Relaxed structures: amorphous SiO2/HfO2 with an oxide layer of 50% Nd and 50% Ra

Each slab has the added oxide between SiO2 below and HfO2 above. Learned potentials melted, quenched and relaxed it. DFT then relaxed only its middle, for up to 12 steps.

A slab (Hf24Nd4O106Ra4Si24), relaxed in r2SCAN:
162
Lattice="10.5 0 0 0 10.5 0 0 0 30" pbc="T T F"
O 4.413 2.258 5.35
O 3.94 5.146 5.4
O 2.058 3.404 5.539
O 4.41 7.723 5.654
O 5.436 10.142 5.742
O 2.868 0.084 5.811
O 1.858 6.798 5.81
Si 3.628 3.621 5.884
O 9.622 7.086 5.858
O 0.536 1.276 6.048
O 7.02 7.79 6.016
Si 4.308 0.776 6.099
Si 3.434 6.524 6.136
O 0.703 9.109 6.229
Si 5.616 8.594 6.305
O 10.113 3.799 6.38
Si 0.883 2.815 6.468
O 7.891 5.193 6.489
Si 0.564 7.515 6.486
Si 1.424 10.497 6.548
Si 8.194 6.815 6.61
O 8.135 2.381 7.201
Si 8.693 3.921 7.153
O 3.928 3.719 7.473
O 4.317 1.161 7.691
O 3.536 6.479 7.746
O 5.439 8.671 7.922
O 1.507 2.741 7.984
O 0.491 7.145 8.083
O 1.609 0.13 8.169
O 6.822 0.281 8.219
O 8.406 7.182 8.19
Si 4.563 2.6 8.428
Si 7.302 1.797 8.485
O 6.127 2.892 8.525
O 8.848 4.271 8.714
Si 1.221 1.483 8.972
Si 9.74 7.282 9.129
Si 6.03 9.64 9.073
Si 3.572 6.049 9.345
O 10.206 1.327 9.569
O 2.643 4.759 9.776
O 5.111 5.794 9.868
O 9.894 8.717 9.859
O 7.842 1.882 9.997
O 4.238 2.778 9.997
O 7.087 8.823 9.981
O 4.937 10.271 10.068
Si 8.958 4.695 10.24
O 1.984 1.962 10.315
O 9.681 6.139 10.28
O 2.992 7.277 10.252
Si 2.845 3.369 10.632
Si 9.286 1.938 10.809
O 7.448 4.732 10.824
O 9.792 3.519 10.964
Si 6.065 5.551 11.189
Si 10.193 9.008 11.447
Si 7.157 8.452 11.553
Si 2.507 7.891 11.664
Si 4.69 10.118 11.678
O 6.577 6.976 11.774
O 0.901 7.942 11.78
O 3.23 9.377 11.782
O 0.192 10.423 11.947
O 8.677 8.663 12.122
O 2.674 3.448 12.191
O 8.689 1.596 12.256
Nd 6.397 2.461 12.264
O 5.413 4.612 12.297
O 6.107 9.5 12.261
O 4.443 1.02 12.383
Nd 2.086 1.152 12.893
O 3.072 7.165 13.002
O 6.491 1.912 14.295
Ra 3.766 4.536 14.431
Si 3.155 8.131 14.392
Ra 8.332 0.021 14.45
O 4.593 8.834 14.563
O 1.947 9.191 14.556
O 2.511 2.137 14.73
O 7.497 7.945 15.424
O 3.062 7.005 15.595
Ra 4.513 0.868 15.803
O 5.928 5.426 16.495
O 10.055 6.984 16.511
Nd 5.325 7.713 16.486
Nd 1.373 8.298 16.802
Hf 8.531 8.101 16.987
O 9.775 9.76 16.97
O 6.696 9.605 17.23
Ra 10.203 4.529 17.394
O 3.433 9.326 17.449
Hf 6.375 4.995 18.313
O 7.965 3.812 18.395
O 7.786 6.737 18.405
O 1.815 3.491 18.49
O 1.739 6.348 18.523
O 4.73 3.773 18.55
O 4.924 1.11 18.695
O 8.392 1.216 18.706
O 4.716 6.429 18.693
O 1.463 0.723 18.806
Hf 6.712 0.007 18.977
Hf 10.041 10.46 18.969
Hf 3.117 4.862 19.089
O 0.373 8.636 19.146
Hf 3.364 10.276 19.185
O 8.315 9.221 19.59
O 5.327 9.24 19.737
O 10.141 3.45 20.121
Hf 1.377 2.391 20.204
Hf 8.275 2.711 20.162
Hf 1.346 7.33 20.242
Hf 4.916 2.534 20.307
Hf 8.31 7.372 20.284
O 2.907 8.67 20.295
Hf 4.687 7.512 20.368
O 6.512 3.754 20.459
O 3.117 3.596 20.647
O 6.613 1.178 20.748
O 10.027 6.46 20.735
O 10.17 0.945 20.752
O 3.173 1.088 20.78
O 3.073 6.188 20.79
O 6.546 6.595 20.779
O 1.33 2.283 22.425
O 4.832 2.28 22.422
O 8.332 2.28 22.423
O 1.33 7.533 22.432
O 4.83 7.531 22.427
O 8.335 7.53 22.43
O 1.333 5.007 22.625
O 4.832 5.007 22.623
O 8.334 5.005 22.622
O 1.333 10.256 22.622
O 4.833 10.255 22.619
O 8.337 10.254 22.622
Hf 3.083 0.87 22.907
Hf 6.585 0.868 22.907
Hf 10.084 0.87 22.909
Hf 3.082 6.121 22.915
Hf 6.584 6.119 22.913
Hf 10.083 6.121 22.916
Hf 1.332 3.533 24.011
Hf 4.832 3.531 24.008
Hf 8.333 3.531 24.009
Hf 1.333 8.786 24.015
Hf 4.834 8.784 24.011
Hf 8.335 8.783 24.013
O 3.085 2.239 24.378
O 6.583 2.239 24.376
O 10.08 2.238 24.381
O 3.082 4.679 24.438
O 6.583 4.679 24.436
O 10.083 4.679 24.439
O 3.088 7.49 24.387
O 6.58 7.491 24.382
O 10.081 7.488 24.391
O 3.082 9.932 24.435
O 6.585 9.932 24.434
O 10.085 9.93 24.438

A slab (Hf24Nd4O106Ra4Si24), relaxed in r2SCAN:
162
Lattice="10.5 0 0 0 10.5 0 0 0 30" pbc="T T F"
O 0.461 9.756 5.325
O 0.655 1.933 5.431
O 9.621 7.134 5.52
O 3.019 0.403 5.758
O 9.746 4.379 5.824
Si 1.363 0.512 5.934
Si 9.87 8.713 6.019
O 8.379 9.39 6.008
Si 10.28 2.947 6.415
O 5.738 10.232 6.438
Si 9.252 5.818 6.468
Si 4.124 10.233 6.815
O 7.651 5.815 6.873
O 3.642 8.702 6.876
O 8.962 2.128 6.953
O 4.944 6.432 6.952
Si 7.14 9.61 7.066
O 2.16 6.698 7.415
O 0.056 8.493 7.471
O 1.25 0.537 7.551
Si 3.674 7.267 7.587
O 0.745 3.134 7.731
Si 6.43 6.566 7.666
O 6.796 8.162 7.729
O 10.139 5.967 7.824
Si 0.728 7.141 8.067
O 7.773 0.113 8.179
O 4.055 0.388 8.309
Si 8.644 1.46 8.405
Si 0.999 1.764 8.588
O 6.143 5.999 9.188
O 3.961 7.389 9.182
O 10.06 1.373 9.263
O 7.639 2.22 9.514
O 2.232 1.758 9.637
O 0.935 7.56 9.588
Si 3.751 1.019 9.758
O 4.94 2.05 10.004
Si 5.31 7.098 10.064
O 6.38 8.319 10.366
Si 6.425 2.315 10.703
O 8.96 7.559 10.663
Si 0.065 7.568 10.936
O 3.614 10.402 10.934
Si 7.693 8.295 11.363
O 6.286 3.702 11.463
O 2.842 4.493 11.483
O 0.568 6.224 11.648
O 4.861 6.65 11.559
O 6.48 1.095 11.825
O 0.359 8.952 11.751
O 8.153 9.719 11.924
Ra 0.414 1.594 12.037
Si 1.694 5.223 12.263
Si 3.75 10.014 12.54
O 7.14 7.417 12.637
Si 5.505 7.494 12.841
O 5.063 9.057 12.833
Si 7.611 0.482 12.853
O 0.759 4.065 12.938
O 2.601 8.907 12.936
Nd 4.703 4.337 12.96
O 8.724 1.56 13.118
Si 1.017 9.05 13.25
O 3.533 0.831 13.406
O 2.386 6.092 13.505
O 0.401 7.759 14.047
O 8.922 4.399 14.111
O 5.214 6.548 14.081
O 0.724 10.348 14.111
O 7.171 10.427 14.348
Si 10.456 4.105 14.376
Si 1.42 6.634 14.694
O 6.101 3.84 14.795
O 0.39 2.744 15.124
O 3.295 3.677 15.084
Nd 7.423 5.852 15.119
O 0.548 5.391 15.201
Nd 2.418 1.421 15.353
O 7.884 8.163 15.618
Ra 8.226 2.395 15.842
Si 7.372 9.677 15.833
O 1.935 7.36 16.003
Hf 4.779 3.633 16.313
Ra 4.433 7.893 16.446
Nd 10.444 8.839 16.521
O 4.673 1.664 16.571
O 6.003 9.933 16.639
O 8.665 5.113 16.802
O 8.568 10.373 16.76
O 5.58 5.478 16.893
O 1.731 10.331 16.889
Ra 1.509 5.163 17.834
Hf 5.198 0.511 18.296
O 4.037 3.927 18.287
O 10.156 7.16 18.317
O 6.993 1.747 18.466
Hf 8.579 5.767 18.614
O 6.88 7.025 18.625
O 10.292 9.664 18.635
O 3.286 1.429 18.679
O 10.456 1.659 18.651
O 3.578 6.663 18.658
Hf 1.586 0.34 18.873
O 4.114 9.376 18.887
Hf 8.599 0.317 19.039
Hf 5.279 5.514 18.983
O 7.094 4.457 19.14
O 6.762 9.868 19.215
O 9.778 4.423 19.423
Hf 3.473 2.882 20.115
O 1.81 3.929 20.09
Hf 3.318 7.963 20.142
Hf 10.456 8.134 20.135
O 1.724 9.28 20.124
Hf 6.756 2.831 20.209
Hf 7.065 8.181 20.24
Hf 0.103 2.893 20.254
O 5.202 1.501 20.496
O 8.783 9.394 20.512
O 8.616 1.756 20.604
O 5.083 4.118 20.552
O 8.681 6.847 20.61
O 1.593 6.862 20.642
O 5.228 7.051 20.648
O 1.672 1.472 20.696
O 3.421 2.742 22.31
O 6.923 2.743 22.31
O 10.424 2.74 22.313
O 3.424 7.992 22.308
O 6.926 7.993 22.307
O 10.426 7.993 22.306
O 3.423 0.215 22.503
O 6.925 0.217 22.504
O 10.423 0.214 22.506
O 3.424 5.465 22.506
O 6.921 5.465 22.505
O 10.421 5.465 22.507
Hf 1.673 1.329 22.794
Hf 5.174 1.329 22.792
Hf 8.675 1.33 22.796
Hf 1.672 6.579 22.79
Hf 5.173 6.58 22.791
Hf 8.671 6.579 22.793
Hf 3.423 3.992 23.895
Hf 6.921 3.993 23.895
Hf 10.422 3.993 23.896
Hf 3.423 9.243 23.892
Hf 6.924 9.243 23.892
Hf 10.423 9.24 23.894
O 1.673 2.697 24.267
O 5.172 2.696 24.265
O 8.674 2.698 24.267
O 1.673 5.138 24.318
O 5.173 5.139 24.319
O 8.669 5.138 24.321
O 1.672 7.947 24.261
O 5.175 7.949 24.262
O 8.673 7.948 24.264
O 1.674 10.388 24.32
O 5.173 10.389 24.317
O 8.672 10.389 24.322

A slab (Hf24Nd4O106Ra4Si24), relaxed in r2SCAN:
162
Lattice="10.5 0 0 0 10.5 0 0 0 30" pbc="T T F"
O 3.448 8.718 5.321
O 0.634 7.739 5.476
O 6.03 9.548 5.451
O 8.596 8.468 5.809
O 4.009 0.845 5.917
Si 2.166 7.961 6.047
Si 4.506 9.771 6.032
O 7.993 0.663 6.082
O 9.42 3.087 6.201
Si 7.485 9.611 6.223
O 9.349 5.873 6.292
O 2.666 6.396 6.273
O 3.148 3.468 6.384
Si 9.773 7.464 6.365
O 10.472 0.589 6.467
Si 9.185 1.55 6.76
Si 3.411 1.947 6.98
Si 9.834 4.478 7.006
Si 2.521 4.906 6.981
O 0.948 4.583 7.155
O 1.863 9.152 7.161
Si 1.078 0.036 7.522
O 2.069 1.305 7.638
O 4.611 9.432 7.63
O 7.209 9.273 7.786
O 10.144 7.732 7.942
O 4.399 2.02 8.277
O 3.348 5.159 8.338
O 8.902 1.745 8.361
O 9.188 4.302 8.495
Si 5.838 8.989 8.584
O 0.243 10.16 8.862
O 5.655 7.423 8.973
Si 9.444 2.942 9.326
Si 10.38 8.615 9.269
O 0.529 2.835 9.724
Si 4.069 1.96 9.885
Si 3.486 4.902 9.92
O 5.849 9.852 9.923
O 1.109 7.861 10.019
O 9.062 8.45 10.207
O 3.423 3.363 10.324
O 2.974 0.862 10.393
O 4.972 5.376 10.434
Si 5.784 6.778 10.45
O 2.237 5.615 10.623
O 5.438 1.763 10.73
O 9.021 3.026 10.936
O 7.332 6.499 10.944
Si 1.064 6.604 11.043
O 9.996 6.12 11.066
Si 6.147 0.343 11.187
Si 0.164 2.752 11.347
Si 8.784 7.248 11.276
O 5.016 7.712 11.499
O 7.605 0.463 11.694
Si 2.115 0.592 11.742
O 0.583 1.208 11.754
O 1.955 9.5 11.872
O 0.99 3.681 12.343
O 5.156 10.213 12.412
O 1.423 7.055 12.581
O 8.857 7.75 12.784
Si 5.013 8.643 12.81
Nd 7.169 4.138 12.951
O 2.725 1.189 13.116
Si 2.058 8.473 13.096
O 3.599 8.371 13.566
O 9.536 2.591 13.699
O 6.211 8.237 13.784
Hf 1.372 2.535 14.038
O 6.385 2.486 13.962
Ra 8.275 0.192 14.158
O 5.961 5.631 14.291
O 1.128 8.816 14.342
O 8.744 4.914 14.527
O 2.989 3.251 14.749
Nd 9.826 7.064 14.654
Nd 4.555 1.512 14.773
Si 9.386 3.518 15.015
Si 6.282 7.06 14.952
O 0.751 1.07 15.453
O 0.425 3.787 15.576
O 7.749 7.258 15.61
O 6.045 10.475 15.708
O 5.184 7.517 16.093
O 8.772 2.664 16.239
Hf 1.172 9.622 16.243
O 9.838 8.807 16.254
O 3.257 10.335 16.319
Ra 3.582 5.151 16.459
Hf 5.17 9.354 16.95
O 1.842 7.88 17.061
O 4.565 2.244 17.186
Hf 0.218 2.26 17.225
O 1.975 2.856 17.799
Nd 8.318 7.842 17.874
O 0.943 0.326 18.01
Hf 3.132 1.146 17.994
Ra 6.882 3.268 18.114
O 6.533 6.106 18.372
O 6.723 9.417 18.366
O 4.329 10.054 18.617
O 10.176 6.5 18.658
O 9.703 2.893 18.758
O 2.874 5.898 18.898
Hf 1.587 7.248 18.904
O 9.225 9.689 19.382
O 2.27 8.917 19.768
O 2.82 1.01 20.03
Hf 0.506 10.055 20.046
O 7.877 1.417 20.142
Hf 6.307 6.297 20.284
O 7.99 7.552 20.288
Hf 7.287 10.018 20.255
Ra 2.884 3.753 20.41
O 8.107 4.732 20.359
Hf 9.524 6.223 20.543
Hf 9.136 2.883 20.635
Hf 3.935 9.877 20.556
O 5.551 0.571 20.849
O 5.364 8.182 20.829
O 5.391 4.671 20.9
O 0.249 7.95 20.855
O 0.069 1.245 20.954
O 0.143 4.514 20.957
O 1.742 2.819 22.55
O 1.744 6.307 22.545
O 6.994 6.311 22.548
O 1.744 9.81 22.549
O 6.992 2.809 22.551
O 6.995 9.805 22.55
O 4.467 2.808 22.744
O 9.715 2.813 22.741
O 4.469 6.308 22.741
O 9.718 6.311 22.738
O 4.468 9.807 22.741
O 9.72 9.814 22.743
Hf 0.333 1.064 23.034
Hf 5.583 1.058 23.034
Hf 0.335 4.562 23.031
Hf 5.584 4.56 23.033
Hf 0.335 8.06 23.029
Hf 5.587 8.058 23.034
Hf 2.998 2.81 24.132
Hf 8.249 2.81 24.134
Hf 2.999 6.308 24.129
Hf 8.252 6.309 24.131
Hf 3 9.807 24.131
Hf 8.25 9.808 24.132
O 1.706 1.066 24.503
O 6.955 1.059 24.504
O 1.707 4.566 24.506
O 6.958 4.563 24.504
O 1.708 8.059 24.5
O 6.959 8.06 24.507
O 4.146 1.057 24.556
O 9.396 1.062 24.559
O 4.149 4.559 24.557
O 9.399 4.561 24.557
O 4.148 8.058 24.557
O 9.4 8.059 24.553

A slab (Hf24Nd4O106Ra4Si24), relaxed in r2SCAN:
162
Lattice="10.5 0 0 0 10.5 0 0 0 30" pbc="T T F"
O 0.962 0.732 5.53
O 6.463 9.793 5.477
O 8.982 10.395 5.537
O 8.366 7.775 5.714
O 3.79 0.089 5.758
O 9.45 2.54 5.778
O 7.145 3.904 5.857
Si 9.97 1.032 6.138
O 9.337 5.275 6.087
Si 7.912 9.303 6.056
O 4.889 5.607 6.161
O 4.597 8.189 6.205
Si 5.062 9.721 6.315
Si 2.286 0.317 6.394
O 4.737 3.018 6.401
Si 8.681 3.822 6.425
Si 5.747 4.28 6.592
Si 9.066 6.73 6.769
Si 4.341 6.861 7.066
O 0.046 7.358 7.099
O 1.889 9.407 7.106
O 2.49 1.681 7.268
O 2.732 6.909 7.411
Si 3.699 2.698 7.59
Si 1.471 7.931 7.663
O 7.829 9.237 7.689
O 9.979 0.842 7.754
O 5.452 10.163 7.854
O 8.748 3.639 8.045
O 8.011 6.479 8.029
O 3.157 4.156 8.131
O 6.177 4.528 8.143
O 5.326 6.929 8.375
Si 6.609 5.971 8.75
Si 6.807 9.943 8.744
O 4.516 2.015 8.809
O 0.675 4.201 8.769
O 7.781 0.745 9.095
O 1.003 8.199 9.226
Si 9.486 0.762 9.309
Si 9.717 3.697 9.305
Si 2.175 4.275 9.433
O 0.605 0.422 9.754
O 9.62 2.26 10.071
Si 3.805 1.808 10.211
O 6.641 9.206 10.183
O 6.837 5.789 10.342
O 2.649 2.978 10.358
O 2.255 5.547 10.42
O 9.228 9.693 10.418
O 3.063 0.415 10.512
O 9.223 4.694 10.465
Si 0.055 8.515 10.505
Si 1.528 0.426 11.046
O 7.202 3.251 11.206
Si 7.771 4.784 11.224
O 4.944 1.91 11.335
O 9.966 7.321 11.295
Si 7.72 9.647 11.365
O 1.171 9.344 11.547
O 7.391 0.702 11.774
Si 6.468 2.024 11.974
Si 2.482 5.821 12.04
O 1.272 1.422 12.254
O 2.744 7.406 12.309
O 3.63 4.863 12.586
O 8.099 5.124 12.745
O 7.871 8.77 12.654
Nd 10.002 2.861 12.794
O 1.089 5.505 12.896
Si 1.898 8.653 12.965
Nd 3.635 2.777 13.364
O 6.09 2.334 13.476
Nd 9.222 7.053 13.542
O 2.821 9.761 13.625
O 0.69 8.206 13.897
O 1.405 3.355 14.145
O 9.362 1.689 14.386
Si 1.131 4.921 14.478
O 10.157 5.253 15.025
Ra 6.989 4.016 15.298
Ra 1.26 0.73 15.432
O 4.17 3.257 15.394
O 2.199 5.614 15.49
O 8.082 6.869 15.821
Ra 3.452 8.008 15.752
Ra 7.93 0.002 15.981
O 5.167 5.91 16.54
Hf 3.317 4.357 16.783
O 5.943 8.812 16.831
O 0.818 8.92 16.778
O 6.656 2.045 16.901
O 1.75 3.037 16.955
Hf 6.693 6.948 17.224
Nd 10.315 6.358 17.324
O 9.086 8.231 18.157
O 1.579 0.68 18.341
O 9.596 0.906 18.266
O 4.586 3.794 18.291
O 9.89 4.165 18.256
O 3.686 8.217 18.316
O 4.279 0.676 18.36
Hf 0.614 2.518 18.512
O 2.34 5.144 18.491
Hf 5.727 2.128 18.573
O 7.775 5.763 18.572
Hf 0.392 9.448 18.616
Hf 5.303 9.386 18.712
O 6.796 0.269 19.132
O 0.988 7.482 19.088
O 6.511 7.865 19.293
O 7.295 2.79 19.695
Hf 8.613 4.341 19.788
Hf 2.936 0.773 19.938
Hf 8.459 0.979 19.94
Hf 3.385 4.251 19.921
Hf 8.369 7.702 19.924
O 1.961 2.681 19.951
Hf 2.755 7.756 19.971
O 1.767 9.59 20.218
O 9.741 2.585 20.396
O 9.335 9.573 20.369
O 4.432 2.427 20.456
O 4.015 6.098 20.48
O 9.462 6.083 20.48
O 4.294 9.56 20.486
O 3.095 0.821 22.096
O 8.348 0.827 22.082
O 3.096 4.311 22.103
O 8.349 4.323 22.082
O 3.098 7.809 22.095
O 8.351 7.821 22.079
O 0.373 0.823 22.291
O 5.619 0.823 22.279
O 0.374 4.321 22.294
O 5.621 4.321 22.285
O 0.377 7.823 22.286
O 5.622 7.819 22.276
Hf 4.501 2.571 22.581
Hf 9.758 2.573 22.574
Hf 4.504 6.069 22.581
Hf 9.759 6.073 22.57
Hf 4.505 9.569 22.573
Hf 9.761 9.573 22.571
Hf 1.841 0.819 23.682
Hf 7.089 0.823 23.664
Hf 1.839 4.318 23.687
Hf 7.093 4.323 23.667
Hf 1.841 7.818 23.68
Hf 7.092 7.822 23.662
O 8.38 2.576 24.039
O 8.381 6.077 24.034
O 3.132 9.564 24.044
O 8.38 9.573 24.032
O 0.689 2.57 24.111
O 3.132 2.563 24.06
O 5.941 2.573 24.101
O 0.688 6.073 24.107
O 3.131 6.067 24.055
O 5.941 6.076 24.101
O 0.69 9.57 24.108
O 5.941 9.573 24.094

A slab (Hf24Nd4O106Ra4Si24), relaxed in r2SCAN:
162
Lattice="10.5 0 0 0 10.5 0 0 0 30" pbc="T T F"
O 3.967 4.629 5.267
O 3.258 1.998 5.502
O 1.226 3.705 5.558
O 4.621 7.228 5.6
Si 2.859 3.557 5.862
O 6.643 5.344 5.93
Si 5.016 5.669 6.014
O 9.648 1.973 6.33
O 9.304 4.615 6.31
O 6.356 9.007 6.264
O 3.869 9.921 6.319
O 8.404 7.239 6.368
Si 10.417 3.417 6.54
Si 4.815 8.59 6.534
O 8.76 9.915 6.491
Si 3.644 0.997 6.749
Si 8.084 5.656 6.695
Si 7.81 8.662 6.896
Si 8.967 0.831 7.279
O 5.014 1.647 7.337
O 2.965 3.715 7.473
O 4.716 5.544 7.592
O 7.546 1.38 7.837
O 2.458 1.23 7.891
O 0.539 3.223 8.059
O 4.599 8.04 8.063
O 2.336 6.853 8.247
O 8.011 5.58 8.323
Si 2.073 2.758 8.425
Si 6.07 1.26 8.484
Si 3.93 6.607 8.489
O 7.625 8.585 8.529
O 9.85 0.458 8.573
O 5.637 10.237 8.853
O 10.43 6.488 9.047
O 0.984 8.976 9.139
Si 1.227 7.394 9.302
Si 9.08 5.765 9.51
Si 6.708 9.318 9.668
O 6.008 2.03 9.895
O 2.53 3.088 9.913
Si 0.004 10.122 9.866
O 4.12 6.129 10.008
O 9.544 4.398 10.243
O 7.58 0.008 10.397
O 8.26 6.61 10.602
O 1.781 7.116 10.805
O 5.961 8.403 10.784
O 0.585 0.78 10.922
O 9.752 9.105 10.926
Si 7.011 1.413 11.019
O 8.094 2.553 11.244
Si 3.107 6.325 11.264
Si 3.116 3.355 11.418
Si 9.113 3.708 11.632
O 4.59 3.053 11.844
O 2.704 4.893 11.874
Si 7.983 6.402 12.158
O 2.221 2.318 12.285
O 3.943 7.261 12.276
Si 5.508 7.771 12.252
Si 0.747 1.637 12.363
O 10.305 3.002 12.432
O 6.472 0.964 12.48
O 6.386 6.38 12.464
O 8.521 4.91 12.607
Si 9.587 8.974 12.558
Ra 3.883 0.218 12.943
O 8.572 7.689 12.901
O 8.801 10.358 13.015
O 5.633 8.764 13.45
O 0.308 8.736 13.528
Si 7.585 0.738 13.719
O 0.751 0.971 13.796
Ra 5.58 3.964 14.09
O 7.97 2.23 14.201
O 4.866 1.504 14.804
O 7.277 10.421 15.048
Nd 9.829 3.19 15.438
Nd 9.973 9.926 15.501
Ra 6.286 8.082 16.039
O 10.421 1.371 16.39
Ra 2.668 1.475 16.43
O 4.242 6.132 16.437
Nd 6.298 1.565 16.545
O 4.733 3.378 16.633
O 8.003 3.82 16.587
O 1.036 4.418 16.647
Nd 2.068 6.602 16.643
O 1.135 8.867 16.839
O 8.368 9.349 17.121
O 4.936 10.271 17.328
Hf 4.658 4.815 17.936
O 6.495 5.752 18.198
Hf 8.041 4.314 18.521
O 2.653 5.445 18.485
O 9.826 5.398 18.544
O 2.912 7.972 18.646
O 2.682 2.864 18.66
O 9.731 2.899 18.699
O 6.343 3.057 18.68
Hf 0.988 4.121 18.758
O 9.883 7.935 18.825
O 6.313 8.442 18.907
Hf 1.085 9.108 18.864
Hf 8.311 9.305 19.039
Hf 4.433 9.428 19.048
O 2.52 0.058 19.157
O 10.164 10.42 19.491
O 7.724 0.645 19.641
O 4.648 5.637 20.029
O 4.795 0.519 20.161
Hf 9.623 1.687 20.24
Hf 6.327 6.791 20.173
Hf 2.955 1.743 20.253
Hf 6.267 1.932 20.316
O 7.977 5.583 20.3
Hf 2.857 6.623 20.27
Hf 9.796 6.565 20.273
O 1.078 5.434 20.417
O 1.022 2.559 20.662
O 1.188 8.056 20.689
O 4.512 2.929 20.809
O 8.056 2.909 20.799
O 4.495 8.093 20.756
O 8.119 8.088 20.758
O 2.812 1.648 22.404
O 9.807 1.648 22.399
O 6.309 1.65 22.402
O 2.812 6.898 22.402
O 6.305 6.899 22.404
O 9.81 6.897 22.399
O 2.813 4.175 22.595
O 6.306 4.176 22.596
O 9.811 4.173 22.594
O 2.812 9.425 22.595
O 6.308 9.427 22.594
O 9.81 9.425 22.594
Hf 1.062 3.059 22.882
Hf 4.559 3.058 22.886
Hf 8.059 3.059 22.884
Hf 1.06 8.311 22.881
Hf 4.56 8.308 22.885
Hf 8.059 8.31 22.883
Hf 2.812 0.394 23.986
Hf 6.311 0.396 23.986
Hf 9.811 0.398 23.984
Hf 2.812 5.645 23.986
Hf 6.309 5.644 23.988
Hf 9.811 5.645 23.983
O 1.056 1.691 24.356
O 4.564 1.689 24.362
O 8.062 1.689 24.359
O 1.063 4.497 24.409
O 4.558 4.495 24.417
O 8.059 4.495 24.41
O 1.057 6.939 24.352
O 4.56 6.938 24.36
O 8.062 6.936 24.354
O 1.063 9.749 24.407
O 4.561 9.746 24.413
O 8.059 9.747 24.41

A slab (Hf24Nd4O106Ra4Si24), relaxed in r2SCAN:
162
Lattice="10.5 0 0 0 10.5 0 0 0 30" pbc="T T F"
O 2.502 4.258 5.167
O 5.231 5.897 5.389
O 10.445 3.09 5.585
Si 3.899 4.96 5.816
O 7.493 2.953 6.01
O 7.966 6.501 6.045
O 4.702 3.563 6.144
Si 1.437 3.488 6.18
Si 9.06 3.06 6.525
Si 6.396 6.218 6.533
O 0.376 6.528 6.558
O 2.119 2.193 6.844
O 3.147 6.063 6.789
Si 6.14 3.351 6.893
Si 9.309 6.097 6.928
O 9.16 4.525 7.17
O 5.918 7.503 7.388
O 1.319 4.409 7.539
O 6.425 4.864 7.47
Si 1.668 5.991 7.479
O 9.197 1.808 7.559
O 5.834 2.175 7.962
O 5.696 10.062 8.127
O 3.481 0.656 8.208
Si 2.323 1.757 8.396
O 9.209 6.753 8.377
Si 6.169 8.598 8.548
Si 5.029 0.92 8.627
O 7.749 8.847 8.739
O 0.892 1.212 8.918
Si 9.854 1.72 9.041
O 1.892 6.64 8.959
O 2.99 2.777 9.48
Si 8.734 7.817 9.462
O 9.679 3.198 9.65
O 5.596 8.037 9.973
O 9.139 0.688 10.059
O 5.097 1.301 10.196
O 9.897 8.679 10.154
O 1.093 4.762 10.451
Si 1.771 6.207 10.56
O 7.942 7.1 10.718
Si 3.917 2.261 10.753
Si 10.439 3.792 10.932
Si 9.761 10.053 11.037
Si 6.358 7.283 11.222
O 3.25 6.025 11.266
O 0.806 10.416 11.443
O 4.384 3.58 11.516
O 5.79 5.785 11.453
O 3.006 1.278 11.643
O 0.952 7.113 11.598
O 0.693 2.568 11.657
O 9.399 4.56 11.895
Si 4.412 5.12 11.981
Si 1.472 1.246 12.118
O 8.95 9.773 12.392
O 6.346 8.074 12.6
Nd 9.495 7.378 12.86
O 5.67 1.12 13.147
O 7.355 3.36 13.183
Ra 2.62 8.596 13.26
Si 8.803 4.092 13.385
O 4.285 5.099 13.598
O 1.431 1.089 13.691
Si 6.571 2.14 13.955
O 9.846 3.029 13.972
O 8.738 5.542 14.12
O 0.198 8.58 14.318
Nd 6.289 9.64 14.281
Nd 9.843 0.334 14.568
O 7.642 1.095 14.724
O 2.098 5.76 14.841
Nd 1.321 3.361 15.018
Si 3.665 5.482 15.11
O 4.203 9.507 15.178
O 5.957 2.754 15.336
O 7.935 8.573 15.693
O 4.548 6.573 15.825
O 0.675 1.57 16.095
O 3.611 4.078 16.106
Ra 7.01 5.743 16.247
O 8.564 3.12 16.45
Ra 0.561 7.213 16.674
Hf 7.094 1.853 16.806
O 0.305 4.478 16.807
O 8.897 0.481 16.952
Hf 3.923 10.095 16.974
O 6.19 10.402 16.999
O 3.964 1.61 17.065
O 1.93 9.856 17.051
Si 4.304 3.172 17.313
Si 9.63 3.668 17.534
Hf 7.862 9.304 17.547
Hf 0.406 0.536 17.708
O 5.86 3.502 17.715
O 7.731 7.432 18.325
O 8.627 4.578 18.437
O 9.971 9.26 18.363
O 10.242 2.432 18.468
O 3.966 8.721 18.563
O 3.537 3.473 18.764
O 7.339 1.979 19.006
O 1.223 0.566 19.64
O 0.639 7.193 19.584
O 6.024 5.74 19.686
O 7.205 9.633 19.665
Hf 7.222 4.109 19.788
Ra 3.381 5.971 19.826
O 4.606 0.602 20.105
O 0.502 4.376 20.136
Hf 7.186 7.398 20.213
Hf 0.164 9.204 20.229
Hf 0.179 2.305 20.448
Hf 3.861 2.351 20.406
Hf 3.898 9.321 20.376
Hf 7.543 0.853 20.578
O 9.434 0.428 20.659
O 8.3 5.662 20.7
Hf 10.222 5.977 20.784
O 8.757 2.949 21.029
O 5.559 3.168 20.991
O 5.383 8.204 21.039
O 2.068 8.749 21.041
O 2.073 2.79 21.121
O 9.085 8.138 21.057
O 0.222 1.692 22.675
O 3.72 1.692 22.675
O 7.222 1.695 22.674
O 0.223 6.943 22.677
O 3.721 6.943 22.678
O 7.225 6.944 22.677
O 0.228 4.22 22.872
O 3.726 4.219 22.871
O 7.227 4.221 22.869
O 0.226 9.468 22.871
O 3.725 9.468 22.871
O 7.226 9.47 22.868
Hf 1.976 3.104 23.161
Hf 5.476 3.106 23.159
Hf 8.976 3.106 23.159
Hf 1.975 8.355 23.163
Hf 5.475 8.356 23.16
Hf 8.975 8.356 23.161
Hf 0.226 0.441 24.259
Hf 3.726 0.442 24.259
Hf 7.227 0.442 24.258
Hf 0.228 5.691 24.261
Hf 3.728 5.689 24.261
Hf 7.228 5.691 24.261
O 1.972 1.734 24.634
O 5.473 1.736 24.63
O 8.973 1.736 24.63
O 1.973 6.984 24.636
O 5.474 6.985 24.633
O 8.976 6.985 24.634
O 1.979 4.543 24.686
O 5.479 4.544 24.685
O 8.977 4.544 24.685
O 1.977 9.793 24.685
O 5.478 9.794 24.684
O 8.976 9.794 24.685
